Relaxed structures from a DFT study of In on Zn's site at the I1 stacking fault on (0001) in ZnO (P63mc)

They can include metastable forms and reference structures, such as a clean host or a free molecule. Learned potentials proposed many of the starting structures, and made any amorphous part.

A guest at one site (InO108Zn107, charge +1), relaxed in r2SCAN:
216
Lattice="9.7068 -5.6042 0 0 11.2085 0 -1.6178 0.934 23.4646" pbc="T T T"
Zn 8.091 -2.804 0
Zn 0 0.002 0
Zn 3.235 0.002 -0.001
Zn 1.617 2.802 0.007
Zn 4.851 2.801 -0.001
Zn 0.002 5.602 0
Zn 3.233 5.602 0
O 4.853 -2.803 1.971
O 8.093 -2.806 1.982
O -0.001 0.005 1.981
O 3.235 0.005 1.981
O 6.472 -0.001 1.97
O 1.617 2.802 1.99
O 4.848 2.799 1.981
O 8.088 2.802 1.971
O 0.004 5.602 1.982
O 3.23 5.601 1.981
O 6.469 5.603 1.97
O 1.617 8.407 1.97
Zn 4.855 -0.935 2.586
Zn 8.088 -0.934 2.587
Zn 0.002 1.869 2.611
Zn 3.233 1.869 2.61
Zn 6.472 1.866 2.586
Zn 1.617 4.667 2.611
Zn 4.853 4.67 2.587
Zn 8.086 4.67 2.586
Zn 0 7.474 2.586
Zn 3.234 7.474 2.586
Zn 6.469 7.47 2.586
Zn 1.617 10.274 2.587
O 4.856 -0.935 4.569
O 8.086 -0.933 4.571
O 0.005 1.871 4.604
O 3.23 1.871 4.604
O 6.473 1.866 4.569
O 1.617 4.664 4.604
O 4.855 4.671 4.571
O 8.086 4.67 4.569
O 0.001 7.475 4.569
O 3.234 7.475 4.569
O 6.469 7.47 4.569
O 1.617 10.272 4.571
Zn 4.853 -2.802 5.181
Zn 8.077 -2.797 5.179
Zn 3.237 -0.013 5.179
Zn 6.47 0 5.186
Zn 1.617 2.802 5.226
Zn 4.864 2.807 5.179
Zn 8.088 2.802 5.181
Zn -0.011 5.612 5.179
Zn 3.245 5.612 5.179
Zn 6.472 5.605 5.186
Zn 1.617 8.405 5.186
Zn -0.002 11.196 5.179
O 4.853 -2.802 7.165
O 8.071 -2.796 7.17
O 3.238 -0.018 7.17
O 6.471 -0.001 7.172
O 4.87 2.808 7.17
O 8.088 2.802 7.165
O -0.015 5.616 7.17
O 3.249 5.616 7.17
O 6.47 5.604 7.172
O 1.617 8.407 7.172
O -0.004 11.19 7.17
O 1.617 2.802 7.257
Zn -0.044 1.843 7.729
Zn 3.278 1.843 7.729
Zn 1.617 4.72 7.729
Zn 4.864 -0.943 7.787
Zn 8.084 -0.931 7.792
Zn 6.484 1.863 7.787
Zn 4.858 4.673 7.792
Zn 8.078 4.661 7.787
Zn -0.003 7.486 7.787
Zn 3.237 7.486 7.787
Zn 6.458 7.467 7.787
Zn 1.617 10.269 7.792
O 1.618 -0.914 9.779
O 4.88 -0.946 9.771
O 8.106 -0.944 9.779
O -0.08 1.822 9.753
O 3.316 1.821 9.753
O 6.494 1.851 9.771
O 4.836 4.66 9.779
O 8.063 4.659 9.771
O 1.618 4.763 9.753
O 0.003 7.501 9.771
O 3.232 7.501 9.771
O 6.448 7.455 9.771
Zn 4.853 -2.802 10.419
Zn 8.014 -2.797 10.423
Zn 3.268 -0.068 10.423
Zn 6.483 -0.008 10.416
In 1.618 2.802 10.373
Zn 4.928 2.808 10.423
Zn 8.089 2.802 10.419
Zn 6.459 5.597 10.416
Zn -0.043 5.666 10.422
Zn 3.278 5.666 10.422
Zn 1.618 8.421 10.416
Zn -0.033 11.14 10.423
O 4.853 -2.803 12.396
O 8.092 -2.804 12.393
O 0 0.003 12.393
O 3.235 0.003 12.393
O 6.475 -0.003 12.394
O 1.618 2.802 12.449
O 4.85 2.8 12.393
O 8.089 2.802 12.396
O 0.003 5.602 12.392
O 3.232 5.602 12.393
O 6.467 5.601 12.394
O 1.618 8.41 12.394
Zn 6.466 -1.868 13.044
Zn 4.86 0.93 13.042
Zn 8.086 0.937 13.044
Zn 6.476 3.737 13.044
Zn 1.618 6.545 13.041
Zn 4.857 6.542 13.044
Zn 8.082 6.534 13.042
Zn -0.002 9.335 13.044
Zn 3.237 9.335 13.044
Zn 1.618 0.887 13.081
Zn -0.04 3.759 13.081
Zn 3.276 3.759 13.081
O 3.235 -1.867 15.01
O 6.472 -1.87 15.009
O 1.617 0.932 15.029
O 4.853 0.933 15.008
O 8.09 0.933 15.009
O -0.002 3.736 15.028
O 3.237 3.736 15.029
O 6.469 3.734 15.01
O 1.617 6.538 15.008
O 4.851 6.537 15.009
O 8.088 6.537 15.008
O -0.001 9.342 15.01
Zn 4.853 -2.803 15.653
Zn 8.082 -2.808 15.662
Zn 3.243 -0.004 15.663
Zn 6.472 -0.001 15.652
Zn 1.617 2.802 15.667
Zn 4.86 2.796 15.663
Zn 8.089 2.801 15.653
Zn 0.001 5.612 15.662
Zn 3.234 5.612 15.663
Zn 6.469 5.603 15.653
Zn 1.617 8.407 15.653
Zn -0.008 11.205 15.663
O 4.853 -2.803 17.621
O 8.088 -2.803 17.627
O 3.236 -0.001 17.628
O 6.471 -0.001 17.621
O 1.617 2.802 17.63
O 4.854 2.801 17.628
O 8.089 2.801 17.621
O 0 5.605 17.627
O 3.235 5.605 17.627
O 6.471 5.604 17.621
O 1.617 8.406 17.621
O -0.002 11.207 17.627
Zn 6.47 -1.868 18.261
Zn 1.617 0.932 18.264
Zn 4.855 0.932 18.264
Zn 8.087 0.934 18.261
Zn -0.002 3.736 18.264
Zn 3.236 3.736 18.264
Zn 6.473 3.737 18.26
Zn 1.617 6.539 18.264
Zn 4.854 6.539 18.261
Zn 8.087 6.537 18.264
Zn 0 9.338 18.261
Zn 3.235 9.338 18.26
O 8.088 -4.67 20.234
O 6.471 -1.869 20.232
O 1.617 0.934 20.234
O 4.854 0.933 20.235
O 8.089 0.933 20.232
O -0.001 3.736 20.234
O 3.234 3.736 20.234
O 6.471 3.736 20.232
O 1.616 6.537 20.234
O 4.852 6.537 20.233
O -0.001 9.34 20.233
O 3.235 9.339 20.232
Zn 4.854 -2.802 20.861
Zn 8.089 -2.802 20.865
Zn -0.001 0 20.864
Zn 3.234 -0.001 20.861
Zn 6.472 -0.002 20.864
Zn 1.616 2.802 20.865
Zn 4.853 2.802 20.861
Zn 8.088 2.8 20.861
Zn -0.001 5.603 20.865
Zn 3.234 5.604 20.864
Zn 6.471 5.604 20.862
Zn 1.617 8.405 20.862
O 4.855 -2.801 22.837
O 8.091 -2.801 22.841
O -0.001 0.001 22.84
O 3.233 0.001 22.837
O 6.473 -0.002 22.84
O 1.615 2.803 22.841
O 4.851 2.803 22.837
O 8.088 2.799 22.837
O -0.001 5.601 22.841
O 3.233 5.603 22.84
O 6.473 5.605 22.838
O 1.617 8.403 22.838
Zn 3.235 -1.869 23.456
Zn 4.853 0.934 23.455
Zn 6.471 3.736 23.456
Zn 4.853 6.538 23.455
Zn -0.001 9.34 23.455

A guest at one site (InO108Zn107, charge +1), relaxed in r2SCAN:
216
Lattice="9.7068 -5.6042 0 0 11.2085 0 -1.6178 0.934 23.4646" pbc="T T T"
Zn 4.854 -2.803 0.003
Zn 8.089 -2.803 0.005
Zn -0.001 0 0.006
Zn 3.235 0 0.007
Zn 6.472 -0.001 0.003
Zn 1.617 2.802 0.006
Zn 4.853 2.802 0.004
Zn 8.089 2.803 0.005
Zn 0 5.604 0.004
Zn 3.235 5.603 0.005
Zn 6.471 5.604 0.004
Zn 1.617 8.406 0.004
O 4.854 -2.802 1.979
O 8.09 -2.803 1.98
O -0.001 0 1.982
O 3.235 0 1.982
O 6.471 -0.001 1.979
O 1.617 2.802 1.982
O 4.851 2.801 1.979
O 8.088 2.803 1.98
O 0 5.604 1.979
O 3.234 5.604 1.98
O 6.471 5.603 1.979
O 1.617 8.408 1.979
Zn 6.471 -3.737 2.6
Zn 1.617 -0.934 2.606
Zn 4.853 -0.934 2.603
Zn 8.089 -0.935 2.6
Zn 0 1.867 2.606
Zn 3.234 1.868 2.606
Zn 6.47 1.868 2.599
Zn 1.617 4.67 2.604
Zn 4.852 4.669 2.6
Zn 8.088 4.67 2.604
Zn 0 7.472 2.6
Zn 3.235 7.473 2.599
O 6.472 -3.737 4.579
O 1.617 -0.933 4.588
O 4.853 -0.934 4.584
O 8.089 -0.935 4.579
O 0.001 1.867 4.588
O 3.234 1.867 4.587
O 6.469 1.868 4.578
O 1.617 4.669 4.585
O 4.852 4.669 4.579
O 8.089 4.67 4.585
O 0 7.473 4.579
O 3.234 7.473 4.579
Zn 8.087 -2.802 5.197
Zn 3.236 -0.001 5.202
Zn 6.473 0 5.194
Zn 1.617 2.803 5.203
Zn 4.854 2.802 5.197
Zn 8.087 2.799 5.194
Zn -0.002 5.606 5.194
Zn 3.237 5.606 5.194
Zn 6.468 5.605 5.194
Zn 1.617 8.405 5.197
Zn 4.854 8.404 5.194
Zn -0.001 11.208 5.203
O 8.089 -2.803 7.182
O 3.238 -0.002 7.192
O 6.478 0 7.177
O 1.617 2.806 7.192
O 4.853 2.802 7.182
O 8.085 2.796 7.177
O -0.004 5.61 7.177
O 3.238 5.61 7.177
O 6.464 5.604 7.177
O 1.617 8.407 7.183
O 4.857 8.4 7.177
O -0.004 11.206 7.192
Zn 4.866 -0.942 7.777
Zn 8.092 -0.934 7.794
Zn -0.004 1.87 7.79
Zn 3.239 1.87 7.79
Zn 6.469 1.865 7.795
Zn 1.617 4.685 7.777
Zn 4.849 4.67 7.795
Zn 8.076 4.662 7.778
Zn -0.002 7.476 7.795
Zn 3.237 7.476 7.795
Zn 6.473 7.469 7.795
Zn 1.617 10.27 7.79
O 1.618 -0.926 9.789
O 4.879 -0.949 9.766
O 8.103 -0.94 9.781
O 0.006 1.864 9.789
O 3.229 1.864 9.789
O 6.459 1.859 9.781
O 1.618 4.699 9.766
O 4.84 4.664 9.781
O 8.064 4.656 9.767
O -0.002 7.487 9.781
O 3.237 7.487 9.781
O 6.483 7.463 9.781
Zn 3.269 -0.02 10.327
Zn 1.618 2.84 10.327
Zn -0.033 11.189 10.327
Zn 8.09 -2.803 10.402
Zn 6.487 -0.007 10.394
Zn 4.851 2.801 10.402
Zn 8.075 2.792 10.394
Zn -0.001 5.621 10.394
Zn 3.237 5.621 10.394
Zn 6.456 5.597 10.394
Zn 1.618 8.408 10.402
Zn 4.867 8.396 10.394
O 4.88 -2.812 12.383
O 8.108 -2.812 12.395
O 3.309 -0.041 12.36
O 6.494 -0.018 12.383
O 4.837 2.792 12.395
O 8.064 2.792 12.384
O 1.619 2.885 12.36
O 0.005 5.632 12.383
O 3.232 5.632 12.383
O 6.45 5.587 12.383
O 1.619 8.427 12.395
O -0.07 11.167 12.36
Zn 6.485 -1.876 13.029
In 1.619 0.934 13.014
Zn 4.926 0.937 13.032
Zn 8.09 0.934 13.029
Zn 6.459 3.729 13.029
Zn -0.037 3.797 13.032
Zn 3.275 3.797 13.032
Zn 4.855 6.538 13.029
Zn 8.019 6.541 13.032
Zn 1.619 6.553 13.029
Zn -0.032 9.277 13.032
Zn 3.27 9.277 13.032
O 8.095 -4.672 14.999
O 3.236 -1.863 14.999
O 6.475 -1.87 15.002
O 4.85 0.932 14.999
O 8.09 0.934 15.001
O 0.005 3.733 14.999
O 3.233 3.733 14.999
O 6.47 3.735 15.002
O 1.619 6.541 15.002
O 4.854 6.538 15.001
O 0.001 9.345 14.999
O 1.619 0.934 15.079
Zn 4.86 -2.806 15.648
Zn 8.089 -2.802 15.65
Zn 6.478 -0.003 15.648
Zn 4.855 2.803 15.65
Zn 8.084 2.798 15.648
Zn 0.001 5.611 15.648
Zn 3.237 5.611 15.648
Zn 6.466 5.601 15.648
Zn 1.619 8.405 15.65
Zn 3.282 -0.026 15.698
Zn 1.619 2.854 15.698
Zn -0.044 11.182 15.698
O 4.853 -2.802 17.614
O 8.091 -2.803 17.615
O 3.239 -0.002 17.643
O 6.471 0.001 17.614
O 1.619 2.805 17.642
O 4.853 2.801 17.616
O 8.091 2.803 17.614
O 0.001 5.602 17.614
O 3.236 5.602 17.614
O 6.473 5.605 17.614
O 1.619 8.407 17.616
O -0.001 11.207 17.642
Zn 8.081 -4.665 18.272
Zn 6.471 -1.868 18.258
Zn 1.619 0.934 18.277
Zn 4.863 0.939 18.272
Zn 8.09 0.934 18.257
Zn -0.008 3.741 18.272
Zn 3.245 3.741 18.272
Zn 6.473 3.737 18.258
Zn 1.619 6.537 18.258
Zn 4.854 6.538 18.257
Zn 0.001 9.33 18.272
Zn 3.237 9.33 18.272
O 8.088 -4.67 20.235
O 6.472 -1.869 20.226
O 1.618 0.934 20.24
O 4.855 0.934 20.236
O 8.089 0.934 20.225
O -0.001 3.737 20.235
O 3.237 3.737 20.236
O 6.471 3.736 20.226
O 1.618 6.538 20.226
O 4.854 6.538 20.225
O 0 9.338 20.236
O 3.236 9.338 20.236
Zn 4.857 -2.804 20.867
Zn 8.087 -2.801 20.871
Zn 3.237 -0.001 20.871
Zn 6.474 -0.002 20.867
Zn 1.618 2.804 20.871
Zn 4.856 2.803 20.871
Zn 8.086 2.8 20.867
Zn 0 5.607 20.867
Zn 3.236 5.607 20.867
Zn 6.469 5.602 20.867
Zn 1.618 8.403 20.871
Zn -0.002 11.207 20.871
O 4.854 -2.803 22.838
O 8.089 -2.802 22.841
O -0.001 0 22.842
O 3.235 0 22.841
O 6.472 -0.001 22.838
O 1.617 2.802 22.842
O 4.854 2.802 22.841
O 8.088 2.801 22.838
O 0 5.604 22.838
O 3.235 5.605 22.838
O 6.471 5.604 22.838
O 1.617 8.405 22.841

A guest at one site (InO108Zn107, charge +1), relaxed in r2SCAN:
216
Lattice="9.7068 -5.6042 0 0 11.2085 0 -1.6178 0.934 23.4646" pbc="T T T"
Zn 3.236 0.002 0.003
Zn 1.62 2.801 0.004
Zn 4.852 2.801 0.003
O 8.087 -2.8 1.962
O 3.236 0.006 1.996
O 6.474 -0.001 1.963
O 1.623 2.799 1.997
O 4.849 2.799 1.996
O 8.091 2.804 1.962
O -0.003 5.605 1.962
O 3.236 5.607 1.964
O 6.474 5.605 1.962
O 1.619 8.404 1.962
O 4.852 8.404 1.962
O -0.002 11.207 1.964
Zn 6.471 -3.736 2.573
Zn 4.864 -0.941 2.572
Zn 8.09 -0.934 2.579
Zn -0.011 1.863 2.572
Zn 3.236 1.868 2.618
Zn 6.483 1.863 2.572
Zn 1.617 4.683 2.572
Zn 4.855 4.683 2.572
Zn 8.088 4.67 2.579
Zn 0 7.472 2.573
Zn 3.236 7.473 2.579
Zn 1.608 10.267 2.572
O 6.471 -3.736 4.557
O 4.868 -0.945 4.563
O 8.088 -0.933 4.565
O -0.017 1.862 4.563
O 3.236 1.868 4.648
O 6.489 1.862 4.562
O 1.615 4.688 4.563
O 4.857 4.689 4.562
O 8.09 4.671 4.565
O 0 7.472 4.557
O 3.236 7.471 4.565
O 1.604 10.263 4.563
Zn 3.236 -0.049 5.122
Zn 1.576 2.827 5.122
Zn 4.896 2.827 5.122
Zn 8.076 -2.797 5.179
Zn 6.476 -0.002 5.186
Zn 8.102 2.807 5.179
Zn -0.01 5.613 5.179
Zn 3.236 5.61 5.186
Zn 6.482 5.613 5.179
Zn 1.616 8.393 5.179
Zn 4.856 8.393 5.179
Zn -0.004 11.206 5.186
O 3.236 -0.091 7.145
O 1.539 2.848 7.145
O 4.933 2.848 7.145
O 8.066 -2.785 7.163
O 0.018 0.01 7.174
O 6.453 0.011 7.174
O 8.112 2.819 7.163
O -0.026 5.616 7.163
O 3.236 5.583 7.174
O 6.498 5.616 7.163
O 1.621 8.378 7.163
O 4.85 8.378 7.163
Zn 6.471 -3.736 7.809
Zn 4.894 -0.996 7.815
Zn 8.077 -0.927 7.806
Zn -0.074 1.864 7.814
In 3.236 1.868 7.768
Zn 6.546 1.864 7.815
Zn 1.584 4.736 7.814
Zn 4.888 4.736 7.815
Zn 8.102 4.677 7.807
Zn 0 7.472 7.809
Zn 3.236 7.458 7.807
Zn 1.578 10.212 7.815
O 6.471 -3.736 9.782
O 1.621 -0.932 9.781
O 4.85 -0.933 9.781
O 8.087 -0.932 9.779
O 0.003 1.87 9.78
O 3.236 1.868 9.84
O 6.469 1.87 9.781
O 1.618 4.667 9.78
O 4.854 4.667 9.781
O 8.091 4.672 9.78
O 0 7.473 9.782
O 3.236 7.47 9.779
Zn 8.082 -2.797 10.43
Zn 6.473 -0.001 10.431
Zn 8.096 2.807 10.43
Zn -0.007 5.608 10.43
Zn 3.236 5.606 10.431
Zn 6.479 5.608 10.43
Zn 1.618 8.399 10.43
Zn 4.853 8.398 10.43
Zn -0.002 11.208 10.431
Zn 3.236 -0.047 10.473
Zn 1.577 2.826 10.472
Zn 4.895 2.826 10.473
O 4.852 -2.802 12.401
O 8.09 -2.802 12.4
O 0.001 0.001 12.4
O 3.236 -0.002 12.423
O 6.47 0.001 12.401
O 1.616 2.803 12.422
O 4.855 2.803 12.423
O 8.088 2.802 12.401
O 0 5.603 12.4
O 3.236 5.602 12.4
O 6.471 5.603 12.4
O 1.619 8.407 12.4
Zn 8.089 -4.67 13.044
Zn 6.471 -1.869 13.045
Zn 8.089 0.934 13.045
Zn 1.617 6.538 13.044
Zn 4.854 6.538 13.045
Zn 0.001 9.34 13.045
Zn 1.613 0.931 13.06
Zn 4.859 0.931 13.06
Zn -0.009 3.741 13.056
Zn 3.236 3.742 13.06
Zn 6.48 3.741 13.057
Zn 3.236 9.33 13.057
O 8.089 -4.67 15.013
O 6.471 -1.868 15.013
O 1.617 0.934 15.023
O 4.854 0.933 15.024
O 8.089 0.934 15.013
O -0.001 3.737 15.02
O 3.235 3.737 15.023
O 6.472 3.737 15.022
O 1.617 6.538 15.013
O 4.853 6.538 15.013
O 0 9.34 15.013
O 3.235 9.339 15.022
Zn 4.855 -2.803 15.654
Zn 8.087 -2.804 15.654
Zn 3.235 -0.001 15.658
Zn 6.474 -0.002 15.655
Zn 1.616 2.803 15.658
Zn 4.854 2.803 15.658
Zn 8.091 2.801 15.654
Zn 0 5.606 15.654
Zn 3.235 5.607 15.655
Zn 6.471 5.607 15.654
Zn 1.615 8.405 15.654
Zn -0.003 11.207 15.655
O 4.854 -2.803 17.625
O 8.089 -2.803 17.625
O 0 0 17.626
O 3.235 0 17.628
O 6.471 0 17.627
O 1.617 2.802 17.628
O 4.852 2.802 17.628
O 8.089 2.802 17.625
O 0 5.604 17.625
O 3.235 5.604 17.626
O 6.472 5.605 17.626
O 1.617 8.405 17.626
Zn 8.09 -4.67 18.257
Zn 3.235 -1.869 18.254
Zn 6.472 -1.869 18.255
Zn 1.617 0.935 18.258
Zn 4.853 0.934 18.257
Zn 8.09 0.933 18.255
Zn 0 3.736 18.257
Zn 3.234 3.736 18.258
Zn 6.471 3.736 18.254
Zn 1.617 6.537 18.257
Zn 4.852 6.538 18.255
Zn 0 9.341 18.255
O 8.091 -4.669 20.233
O 3.236 -1.866 20.23
O 6.473 -1.87 20.23
O 1.617 0.937 20.234
O 4.852 0.935 20.233
O 8.091 0.933 20.23
O 0.002 3.735 20.234
O 3.233 3.735 20.234
O 6.469 3.735 20.23
O 1.618 6.536 20.233
O 4.851 6.537 20.23
O 0 9.343 20.23
Zn 4.853 -2.802 20.849
Zn 6.471 0 20.848
Zn 8.089 2.802 20.849
Zn 6.471 5.604 20.848
Zn 1.618 8.406 20.848
Zn 8.091 -2.801 20.858
Zn 0.002 0.001 20.858
Zn 3.233 0.001 20.857
Zn 1.617 2.802 20.864
Zn 4.851 2.803 20.857
Zn 0 5.601 20.858
Zn 3.235 5.602 20.857
O 4.853 -2.802 22.829
O 8.094 -2.799 22.839
O 0.005 0.002 22.839
O 3.231 0.002 22.838
O 6.47 0.001 22.828
O 1.618 2.802 22.847
O 4.849 2.805 22.838
O 8.089 2.802 22.829
O 0 5.599 22.839
O 3.236 5.599 22.839
O 6.473 5.605 22.827
O 1.618 8.405 22.828
Zn 8.089 -4.671 23.444
Zn 6.47 -1.866 23.443
Zn 4.854 0.934 23.444
Zn 8.087 0.934 23.443
Zn 6.472 3.738 23.443
Zn 1.618 6.539 23.444
Zn 4.856 6.538 23.443
Zn 0.001 9.338 23.443
Zn 3.235 9.339 23.443

A guest at one site (InO108Zn107, charge +1), relaxed in r2SCAN:
216
Lattice="9.7068 -5.6042 0 0 11.2085 0 -1.6178 0.934 23.4646" pbc="T T T"
Zn 8.087 -2.803 0.009
Zn 3.236 -0.003 0.012
Zn 6.473 -0.003 0.012
Zn 9.705 -0.001 0.009
Zn 1.616 2.801 0.013
Zn 4.855 2.801 0.012
Zn 8.092 2.802 0.009
Zn 3.236 5.604 0.012
Zn 6.473 5.604 0.009
Zn 1.618 8.402 0.009
Zn 4.854 8.402 0.009
Zn -0.001 11.206 0.012
O 4.853 -2.802 1.98
O 8.089 -2.801 1.98
O 0 0.001 1.982
O 3.235 0.001 1.983
O 6.472 0 1.983
O 1.617 2.803 1.983
O 4.853 2.803 1.983
O 8.09 2.803 1.98
O 0 5.605 1.98
O 3.235 5.605 1.982
O 6.471 5.605 1.981
O 1.618 8.407 1.98
Zn 6.472 -3.735 2.61
Zn 1.617 -0.933 2.611
Zn 4.853 -0.934 2.61
Zn 8.091 -0.934 2.612
Zn 0 1.869 2.613
Zn 3.235 1.869 2.612
Zn 6.471 1.869 2.61
Zn 1.617 4.671 2.612
Zn 4.853 4.671 2.611
Zn 8.089 4.671 2.611
Zn 0 7.472 2.61
Zn 3.235 7.473 2.611
O 6.473 -3.732 4.585
O 1.618 -0.929 4.587
O 4.852 -0.93 4.586
O 8.091 -0.932 4.587
O 0.001 1.872 4.588
O 3.234 1.872 4.588
O 6.47 1.872 4.585
O 1.618 4.672 4.588
O 4.852 4.672 4.587
O 8.091 4.674 4.586
O 0.001 7.473 4.585
O 3.236 7.473 4.586
Zn 4.854 -2.799 5.204
Zn 8.091 -2.8 5.212
Zn 0.001 0.005 5.212
Zn 3.236 0.005 5.211
Zn 6.472 0.003 5.204
Zn 1.618 2.805 5.215
Zn 4.852 2.804 5.211
Zn 8.089 2.805 5.204
Zn 0.002 5.606 5.212
Zn 3.234 5.606 5.212
Zn 6.471 5.607 5.205
Zn 1.618 8.41 5.205
O 4.854 -2.799 7.183
O 8.093 -2.801 7.193
O 0 0.007 7.193
O 3.236 0.007 7.193
O 6.475 0.002 7.184
O 1.618 2.806 7.196
O 4.85 2.803 7.192
O 8.089 2.805 7.183
O 0.004 5.606 7.193
O 3.232 5.606 7.193
O 6.469 5.606 7.184
O 1.618 8.413 7.184
Zn 6.47 -3.735 7.798
Zn 1.618 -0.93 7.803
Zn 4.856 -0.931 7.797
Zn 8.09 -0.931 7.804
Zn 0.003 1.873 7.817
Zn 3.233 1.873 7.816
Zn 6.473 1.87 7.797
Zn 1.618 4.671 7.817
Zn 4.853 4.673 7.804
Zn 8.087 4.673 7.798
Zn 0.001 7.478 7.798
Zn 3.235 7.478 7.798
O 1.618 -0.929 9.789
O 4.859 -0.933 9.78
O 8.092 -0.934 9.789
O 0.007 1.874 9.807
O 3.23 1.874 9.807
O 6.475 1.866 9.78
O 1.618 4.664 9.807
O 4.852 4.671 9.789
O 8.085 4.671 9.78
O 0.002 7.479 9.781
O 3.234 7.479 9.78
O 6.469 7.47 9.781
Zn 4.854 -2.8 10.394
Zn 8.08 -2.804 10.393
Zn 3.244 -0.005 10.392
Zn 6.473 0.001 10.4
Zn 1.619 2.804 10.434
Zn 4.864 2.801 10.392
Zn 8.089 2.804 10.394
Zn -0.002 5.616 10.392
Zn 3.239 5.616 10.392
Zn 6.47 5.605 10.4
Zn 1.618 8.41 10.4
Zn -0.007 11.203 10.392
O 4.854 -2.802 12.383
O 8.073 -2.807 12.389
O 3.249 -0.012 12.389
O 6.469 0.001 12.391
O 4.871 2.797 12.389
O 8.09 2.802 12.383
O -0.003 5.621 12.389
O 3.24 5.621 12.389
O 6.474 5.605 12.391
O 1.619 8.404 12.391
O -0.012 11.196 12.389
O 1.619 2.802 12.472
Zn 6.459 -1.863 13.006
Zn 1.618 0.886 12.95
Zn 4.857 0.932 13.013
Zn 8.078 0.943 13.006
Zn 6.485 3.741 13.006
Zn -0.041 3.76 12.95
Zn 3.278 3.76 12.95
Zn 1.619 6.542 13.012
Zn 4.866 6.547 13.006
Zn 8.087 6.536 13.013
Zn -0.001 9.326 13.006
Zn 3.238 9.326 13.006
O 8.108 -4.662 15
O 6.449 -1.853 14.99
O 1.619 0.841 14.973
O 4.836 0.942 15
O 8.063 0.943 14.99
O -0.078 3.779 14.973
O 3.315 3.779 14.973
O 6.495 3.751 14.99
O 1.619 6.515 15
O 4.88 6.547 14.99
O 0.004 9.31 14.99
O 3.233 9.31 14.99
Zn 8.016 -2.809 15.641
Zn 3.277 -0.065 15.641
Zn 6.46 0.005 15.634
In 1.618 2.8 15.597
Zn 4.928 2.796 15.641
Zn 8.09 2.8 15.636
Zn 6.484 5.609 15.634
Zn -0.033 5.668 15.641
Zn 3.27 5.668 15.641
Zn 1.619 8.39 15.634
Zn 4.854 8.404 15.636
Zn -0.039 11.144 15.641
O 8.093 -2.805 17.607
O 0.003 -0.002 17.607
O 3.234 -0.002 17.607
O 6.47 -0.003 17.607
O 4.851 2.8 17.607
O 8.09 2.798 17.608
O 0.001 5.597 17.607
O 3.236 5.597 17.607
O 6.474 5.601 17.607
O 1.618 8.4 17.607
O 4.854 8.402 17.608
O 1.618 2.798 17.667
Zn 6.466 -1.868 18.255
Zn 1.618 0.883 18.297
Zn 4.856 0.929 18.257
Zn 8.083 0.934 18.255
Zn 6.478 3.736 18.255
Zn -0.04 3.756 18.297
Zn 3.277 3.756 18.298
Zn 1.618 6.537 18.257
Zn 4.86 6.538 18.255
Zn 8.088 6.533 18.257
Zn 0.001 9.329 18.255
Zn 3.236 9.329 18.256
O 6.473 -1.872 20.221
O 1.618 0.929 20.244
O 4.853 0.931 20.223
O 8.09 0.93 20.221
O -0.001 3.733 20.243
O 3.237 3.733 20.244
O 6.47 3.732 20.221
O 1.618 6.534 20.222
O 4.853 6.534 20.221
O 8.09 6.535 20.222
O 0.001 9.338 20.221
O 3.236 9.338 20.222
Zn 8.082 -2.81 20.876
Zn 3.243 -0.008 20.877
Zn 6.472 -0.004 20.865
Zn 1.618 2.798 20.882
Zn 4.861 2.794 20.877
Zn 8.089 2.798 20.864
Zn 0 5.609 20.876
Zn 3.236 5.609 20.877
Zn 6.471 5.6 20.865
Zn 1.618 8.403 20.866
Zn 4.854 8.403 20.864
Zn -0.007 11.2 20.876
O 8.088 -2.804 22.84
O 3.237 -0.002 22.841
O 6.471 -0.002 22.833
O 1.618 2.801 22.845
O 4.855 2.8 22.841
O 8.089 2.8 22.832
O 0 5.604 22.84
O 3.236 5.604 22.841
O 6.472 5.603 22.833
O 1.618 8.404 22.833
O 4.854 8.405 22.833
O -0.001 11.206 22.841
